Relaxed structures: Fm-3m LaBi(100) on Pm-3m FeRh(100)

2 cells of LaBi(100) on 5 of FeRh(100), with [010] along [012]; the film is strained by +0.7% and +0.7% in the plane and +0.1% along its normal. The learned potential PET-MAD placed the film on the substrate, for up to three pairs of terminations. DFT then relaxed up to 6 Å on each side of the interface, with the rest of the substrate held and the rest of the film rigid, and the same atoms of each slab alone.

The interface (8 Bi, 20 Fe, 8 La and 20 Rh atoms), relaxed in r2SCAN+rVV10:
56
Lattice="2.9844 5.9687 0 -5.9687 2.9844 0 0 0 35.84" pbc="T T F"
Fe 0 0 6.524
Fe -2.984 2.984 6.524
Fe 0 2.984 6.524
Fe -2.984 5.969 6.524
Fe 0 5.969 6.524
Rh -1.492 1.492 8.016
Rh -4.477 4.477 8.016
Rh -1.492 4.477 8.016
Rh 1.492 4.477 8.016
Rh -1.492 7.461 8.016
Fe 0 0 9.508
Fe -2.984 2.984 9.508
Fe 0 2.984 9.508
Fe -2.984 5.969 9.508
Fe 0 5.969 9.508
Rh -1.492 1.492 11.001
Rh -4.477 4.477 11.001
Rh -1.492 4.477 11.001
Rh 1.492 4.477 11.001
Rh -1.492 7.461 11.001
Fe 0.002 0.003 12.515
Fe -2.987 2.981 12.515
Fe -0.003 2.987 12.516
Fe -2.984 5.968 12.511
Fe 0.004 5.966 12.517
Rh -1.492 1.492 13.979
Rh -4.476 4.49 13.979
Rh -1.504 4.477 13.978
Rh 1.506 4.474 13.979
Rh -1.493 7.448 13.978
Fe -3.001 3.032 15.526
Fe 0.045 2.997 15.531
Fe -0.045 5.95 15.526
Fe -2.969 8.912 15.53
Fe -2.983 5.968 15.592
Rh -1.501 1.494 16.798
Rh -4.488 4.447 16.924
Rh -1.46 4.46 16.922
Rh 1.466 4.491 16.918
Rh -1.474 7.491 16.916
La -2.953 5.97 19.219
La -1.426 1.465 19.306
Bi -4.406 2.97 19.309
Bi 0.025 4.468 19.31
Bi -1.443 1.477 22.609
La -4.427 2.97 22.584
La 0.046 4.463 22.584
Bi -2.938 5.956 22.593
La -1.442 1.479 25.921
Bi -4.43 2.967 25.858
Bi 0.047 4.46 25.858
La -2.934 5.956 25.921
La -4.43 2.974 29.062
La 0.047 4.466 29.062
Bi -1.443 1.479 29.206
Bi -2.935 5.955 29.206

The strained slab of Fm-3m LaBi(100) alone (8 Bi and 8 La atoms), relaxed in r2SCAN+rVV10:
16
Lattice="2.9844 5.9687 0 -5.9687 2.9844 0 0 0 23.04" pbc="T T F"
Bi -4.426 2.965 6.517
Bi 0.051 4.458 6.517
La -1.441 1.473 6.673
La -2.934 5.95 6.673
Bi -1.438 1.472 9.902
La -4.423 2.965 9.863
La 0.054 4.456 9.863
Bi -2.93 5.949 9.903
La -1.429 1.47 13.217
Bi -4.417 2.958 13.153
Bi 0.06 4.45 13.153
La -2.921 5.946 13.217
La -4.417 2.965 16.358
La 0.06 4.457 16.358
Bi -1.43 1.469 16.502
Bi -2.922 5.946 16.502

The interface (8 Bi, 20 Fe, 8 La and 20 Rh atoms), relaxed in r2SCAN+rVV10:
56
Lattice="2.9844 5.9687 0 -5.9687 2.9844 0 0 0 35.84" pbc="T T F"
Rh -1.492 1.492 6.528
Rh -4.477 4.477 6.528
Rh -1.492 4.477 6.528
Rh 1.492 4.477 6.528
Rh -1.492 7.461 6.528
Fe 0 0 8.02
Fe -2.984 2.984 8.02
Fe 0 2.984 8.02
Fe -2.984 5.969 8.02
Fe 0 5.969 8.02
Rh -1.492 1.492 9.512
Rh -4.477 4.477 9.512
Rh -1.492 4.477 9.512
Rh 1.492 4.477 9.512
Rh -1.492 7.461 9.512
Fe 0 0 11.005
Fe -2.984 2.984 11.005
Fe 0 2.984 11.005
Fe -2.984 5.969 11.005
Fe 0 5.969 11.005
Rh -1.499 1.496 12.49
Rh -4.477 4.473 12.503
Rh -1.492 4.48 12.505
Rh 1.499 4.473 12.489
Rh -1.492 7.46 12.505
Fe -2.994 3.014 14.038
Fe -0.001 2.986 13.966
Fe -2.974 5.939 14.036
Fe 0.005 5.989 14.018
Fe -2.987 8.931 14.017
Rh -1.455 1.548 15.43
Rh 1.454 4.427 15.423
Rh -4.545 4.467 15.51
Rh -1.428 4.492 15.517
Rh -1.488 7.456 15.506
Fe -3.082 3.117 17.009
Fe -2.912 5.843 16.998
Fe 2.787 5.823 16.962
Fe 0.23 6.109 16.977
Fe -0.01 2.973 17.104
Bi -3.936 7.024 19.231
Bi -2.111 1.946 19.262
La -4.928 3.862 19.44
La -1.117 5.106 19.428
La -2.267 2.213 22.681
Bi -5.235 3.74 22.712
Bi -0.812 5.222 22.706
La -3.779 6.75 22.679
Bi -2.28 2.24 25.956
La -5.26 3.736 26.019
La -0.784 5.228 26.019
Bi -3.772 6.716 25.956
La -2.28 2.247 29.16
La -3.772 6.723 29.16
Bi -5.261 3.735 29.304
Bi -0.785 5.227 29.304
